Relaxed structures from a DFT study of O on N's site next to Si on N's site in Si3N4 (P63/m)

They can include metastable forms, forms that only their symmetry keeps from distorting, and reference structures, such as a clean host or a free molecule. Many lattices were held, and may come from another functional. Learned potentials proposed many of the starting structures, and made any amorphous part.

A supercell with the defect (46 N, 1 O and 37 Si atoms, charge -1, net moment 1 μB), relaxed in r2SCAN:
84
Lattice="3.8027 -6.5865 -5.8122 3.8027 6.5865 -5.8122 7.6055 0 5.8122" pbc="T T T"
N 6.175 -2.192 -9.399
N 9.968 -0.192 -9.433
N 6.519 2.44 -9.187
Si 5.397 -1.527 -8.007
Si 10.023 -1.162 -7.997
N 5.266 0.196 -7.925
Si 7.424 2.769 -7.846
Si 7.792 -2.668 -6.544
N 6.203 -1.994 -6.536
N 10.015 -0.209 -6.539
Si 5.234 1.127 -6.494
Si 9.8 1.518 -6.518
N 6.602 2.192 -6.447
Si 13.929 0.305 -5.187
N 3.778 -2.22 -5.069
N 8.606 -2.157 -5.096
N 11.388 -2.249 -5.133
Si 13.027 -1.689 -5.12
Si 5.365 -1.562 -5.082
Si 10.042 -1.175 -5.098
N 5.235 0.169 -5.063
N 8.98 1.973 -5.062
N 4.8 4.382 -5.085
N 7.585 4.408 -5.054
Si 6.184 5.443 -5.074
N 5.226 -4.528 -5.024
Si 7.402 2.692 -5.031
Si 3.551 -3.971 -4.894
N 10.043 -0.209 -3.66
Si 6.026 -5.044 -3.596
N 7.627 -4.375 -3.628
Si 7.801 -2.652 -3.64
N 6.205 -1.987 -3.626
N 2.379 -0.213 -3.631
Si 5.189 1.133 -3.643
Si 9.84 1.512 -3.633
N 3.804 2.151 -3.633
N 6.576 2.168 -3.624
N 11.406 2.209 -3.591
Si 4.006 3.864 -3.623
Si 12.864 1.243 -3.523
Si 11.178 -3.859 -2.371
N 11.401 -2.171 -2.238
N 8.566 -2.078 -2.202
Si 5.405 -1.493 -2.172
Si 2.403 -1.128 -2.158
Si 10.018 -1.141 -2.193
N 5.217 0.213 -2.2
N 8.973 1.914 -2.19
Si 7.403 2.65 -2.199
N 4.806 4.414 -2.181
N 7.586 4.366 -2.201
Si 9.183 5.03 -2.217
N 5.167 -4.6 -2.144
N 3.819 -2.114 -2.071
O 10.002 -4.145 -1.33
Si 8.949 -5.37 -0.944
N 7.551 -4.367 -0.758
Si 5.151 1.162 -0.772
N 6.571 2.149 -0.788
N 3.773 2.203 -0.75
N 9.975 4.363 -0.826
Si 7.803 -2.657 -0.744
N 6.226 -1.954 -0.728
N 2.349 -0.177 -0.702
N 10.022 -0.218 -0.728
Si 9.853 1.508 -0.743
Si 2.159 1.551 -0.695
N 11.456 2.15 -0.72
Si 11.621 3.866 -0.749
Si 7.407 2.628 0.624
N 8.612 -2.174 0.711
Si 5.377 -1.511 0.707
Si 10.025 -1.172 0.726
N 5.172 0.205 0.651
N 8.997 1.943 0.697
N 6.608 2.131 2.02
N 6.224 -1.977 2.138
Si 5.185 1.15 2.087
Si 7.815 -2.667 2.174
Si 9.8 1.51 2.183
N 5.154 0.161 3.481
N 8.6 -2.133 3.638
N 8.905 1.936 3.639

A supercell with the defect (46 N, 1 O and 37 Si atoms, charge -1, net moment 1 μB), relaxed in HSE06:
84
Lattice="3.8027 -6.5865 -5.8122 3.8027 6.5865 -5.8122 7.6055 0 5.8122" pbc="T T T"
N 6.176 -2.193 -9.398
N 9.969 -0.191 -9.434
N 6.522 2.431 -9.186
Si 5.395 -1.529 -8.007
Si 10.025 -1.16 -7.998
N 5.26 0.195 -7.922
Si 7.424 2.769 -7.845
Si 7.793 -2.668 -6.544
N 6.203 -1.994 -6.536
N 10.016 -0.207 -6.54
Si 5.233 1.125 -6.492
Si 9.8 1.521 -6.518
N 6.604 2.189 -6.447
Si 13.916 0.303 -5.187
N 11.387 -2.251 -5.135
N 3.777 -2.223 -5.069
N 8.607 -2.158 -5.096
Si 13.028 -1.697 -5.12
Si 5.364 -1.564 -5.082
Si 10.042 -1.174 -5.099
N 5.232 0.167 -5.061
N 8.981 1.977 -5.062
N 4.8 4.386 -5.084
N 7.584 4.41 -5.053
Si 6.185 5.445 -5.075
N 5.224 -4.53 -5.023
Si 7.402 2.694 -5.031
Si 3.55 -3.973 -4.893
N 10.04 -0.207 -3.661
Si 6.026 -5.042 -3.596
N 7.628 -4.375 -3.629
Si 7.803 -2.653 -3.64
N 6.207 -1.987 -3.627
N 2.38 -0.211 -3.632
Si 5.188 1.132 -3.642
Si 9.84 1.516 -3.632
N 3.806 2.152 -3.632
N 6.576 2.167 -3.625
N 11.405 2.211 -3.586
Si 4.008 3.864 -3.622
Si 12.859 1.243 -3.517
Si 11.177 -3.86 -2.373
N 11.399 -2.171 -2.241
N 8.568 -2.081 -2.202
Si 5.407 -1.493 -2.172
Si 2.405 -1.126 -2.159
Si 10.018 -1.139 -2.194
N 5.216 0.213 -2.2
N 8.974 1.917 -2.189
Si 7.401 2.651 -2.2
N 4.807 4.415 -2.18
N 7.586 4.365 -2.201
Si 9.183 5.028 -2.218
N 5.169 -4.597 -2.143
N 3.82 -2.114 -2.07
O 10.008 -4.156 -1.33
Si 8.943 -5.371 -0.95
N 7.55 -4.364 -0.761
Si 5.149 1.162 -0.772
N 6.57 2.15 -0.788
N 3.772 2.204 -0.751
N 9.978 4.363 -0.827
Si 7.805 -2.656 -0.744
N 6.227 -1.953 -0.729
N 2.35 -0.175 -0.704
N 10.02 -0.216 -0.729
Si 9.854 1.512 -0.743
Si 2.159 1.553 -0.696
N 11.458 2.15 -0.717
Si 11.624 3.866 -0.748
Si 7.406 2.627 0.623
N 8.613 -2.174 0.712
Si 5.377 -1.511 0.707
Si 10.026 -1.171 0.725
N 5.172 0.205 0.651
N 8.998 1.947 0.698
N 6.608 2.129 2.019
N 6.225 -1.976 2.138
Si 5.184 1.149 2.087
Si 7.817 -2.667 2.175
Si 9.801 1.514 2.183
N 5.15 0.158 3.479
N 8.604 -2.134 3.639
N 8.907 1.94 3.638

A supercell with the defect (46 N, 1 O and 37 Si atoms, charge -1, net moment 1 μB), relaxed in PBEsol:
84
Lattice="3.8027 -6.5865 -5.8122 3.8027 6.5865 -5.8122 7.6055 0 5.8122" pbc="T T T"
N 6.177 -2.214 -9.402
N 9.971 -0.176 -9.435
N 6.489 2.45 -9.199
Si 5.402 -1.54 -8.01
Si 10.033 -1.147 -7.999
N 5.265 0.183 -7.936
Si 7.404 2.771 -7.852
Si 7.807 -2.669 -6.546
N 6.209 -2.008 -6.54
N 10.021 -0.196 -6.54
Si 5.225 1.112 -6.5
Si 9.794 1.532 -6.52
N 6.586 2.189 -6.452
Si 14.007 0.288 -5.186
N 3.771 -2.226 -5.08
N 8.615 -2.153 -5.098
N 11.386 -2.241 -5.13
Si 13.03 -1.69 -5.119
Si 5.366 -1.584 -5.086
Si 10.045 -1.161 -5.098
N 5.231 0.151 -5.067
N 8.969 1.984 -5.065
N 4.811 4.39 -5.085
N 7.584 4.41 -5.053
Si 6.194 5.457 -5.075
N 5.215 -4.507 -5.029
Si 7.385 2.695 -5.033
Si 3.521 -3.973 -4.916
N 10.046 -0.194 -3.661
N 10.037 4.593 -3.671
Si 6.017 -5.025 -3.599
N 7.626 -4.376 -3.625
Si 7.814 -2.655 -3.641
N 6.21 -2.002 -3.628
N 2.385 -0.197 -3.633
Si 5.18 1.117 -3.646
Si 9.832 1.528 -3.635
N 3.805 2.15 -3.634
N 6.559 2.167 -3.625
N 11.409 2.2 -3.598
Si 4.021 3.862 -3.625
Si 12.86 1.216 -3.546
Si 11.167 -3.855 -2.363
N 11.399 -2.168 -2.236
N 8.576 -2.072 -2.203
Si 5.412 -1.51 -2.172
Si 2.41 -1.113 -2.16
Si 10.025 -1.125 -2.192
N 5.217 0.199 -2.2
N 8.96 1.923 -2.192
Si 7.386 2.654 -2.2
N 4.817 4.422 -2.183
N 7.586 4.368 -2.201
Si 9.191 5.016 -2.214
N 5.155 -4.59 -2.147
N 3.817 -2.113 -2.07
O 10.004 -4.135 -1.285
Si 8.953 -5.398 -0.913
N 7.559 -4.375 -0.752
Si 5.142 1.149 -0.77
N 3.773 2.203 -0.751
N 6.555 2.152 -0.784
N 9.976 4.34 -0.821
Si 7.823 -2.665 -0.744
N 6.235 -1.973 -0.728
N 2.354 -0.162 -0.703
N 10.024 -0.199 -0.728
Si 9.845 1.531 -0.744
Si 2.154 1.567 -0.695
N 11.457 2.15 -0.721
Si 11.635 3.865 -0.748
Si 7.391 2.636 0.629
N 8.625 -2.171 0.71
Si 5.385 -1.528 0.709
Si 10.033 -1.155 0.724
N 5.171 0.191 0.656
N 8.984 1.954 0.699
N 6.591 2.134 2.032
Si 5.175 1.138 2.096
Si 7.836 -2.676 2.174
Si 9.793 1.53 2.183
N 5.158 0.15 3.494
N 8.607 -2.123 3.639
N 8.895 1.941 3.641

A supercell with the defect (46 N, 1 O and 37 Si atoms, charge -1, net moment 1 μB), relaxed in RPBE:
84
Lattice="3.8027 -6.5865 -5.8122 3.8027 6.5865 -5.8122 7.6055 0 5.8122" pbc="T T T"
N 6.174 -2.211 -9.404
N 9.966 -0.178 -9.436
N 6.489 2.454 -9.199
Si 5.402 -1.537 -8.012
Si 10.029 -1.149 -8
N 5.272 0.185 -7.939
Si 7.406 2.77 -7.853
Si 7.803 -2.667 -6.547
N 6.208 -2.004 -6.541
N 10.018 -0.197 -6.541
Si 5.227 1.113 -6.503
Si 9.795 1.529 -6.521
N 6.59 2.185 -6.452
Si 14.018 0.29 -5.184
N 3.77 -2.229 -5.085
N 11.386 -2.238 -5.131
N 8.61 -2.147 -5.098
Si 13.028 -1.678 -5.119
Si 5.364 -1.582 -5.087
Si 10.043 -1.161 -5.099
N 5.234 0.152 -5.068
N 8.969 1.978 -5.066
N 4.808 4.39 -5.085
N 7.583 4.409 -5.053
Si 6.191 5.455 -5.075
N 5.217 -4.508 -5.03
Si 7.388 2.693 -5.034
Si 3.523 -3.977 -4.913
N 10.045 -0.196 -3.662
N 10.036 4.597 -3.67
Si 6.018 -5.028 -3.6
N 7.627 -4.375 -3.625
Si 7.811 -2.652 -3.641
N 6.208 -1.999 -3.628
N 2.382 -0.201 -3.633
Si 5.182 1.118 -3.646
Si 12.865 1.216 -3.552
Si 9.833 1.525 -3.636
N 3.805 2.149 -3.634
N 6.563 2.164 -3.626
N 11.411 2.198 -3.603
Si 4.016 3.863 -3.626
Si 11.17 -3.855 -2.362
N 11.4 -2.166 -2.238
N 8.569 -2.066 -2.204
Si 5.412 -1.507 -2.172
Si 2.406 -1.115 -2.16
Si 10.023 -1.126 -2.193
N 5.222 0.202 -2.199
N 8.96 1.917 -2.193
Si 7.389 2.653 -2.2
N 4.811 4.426 -2.184
N 7.585 4.369 -2.203
Si 9.19 5.019 -2.212
N 5.154 -4.596 -2.148
N 3.816 -2.112 -2.07
O 10.013 -4.13 -1.275
Si 8.96 -5.398 -0.905
Si 5.146 1.151 -0.769
N 3.774 2.203 -0.751
N 6.559 2.15 -0.783
N 9.972 4.343 -0.819
N 7.561 -4.377 -0.747
Si 7.82 -2.664 -0.744
N 6.234 -1.97 -0.727
N 2.349 -0.164 -0.702
N 10.022 -0.202 -0.729
Si 9.845 1.527 -0.744
Si 2.155 1.564 -0.696
N 11.457 2.149 -0.723
Si 11.63 3.866 -0.747
Si 7.395 2.636 0.63
N 8.619 -2.165 0.711
Si 5.384 -1.526 0.71
Si 10.03 -1.158 0.723
N 5.175 0.193 0.659
N 8.982 1.946 0.699
N 6.595 2.132 2.033
Si 5.178 1.139 2.099
Si 7.833 -2.676 2.174
Si 9.792 1.525 2.183
N 5.165 0.153 3.5
N 8.6 -2.118 3.64
N 8.894 1.934 3.642
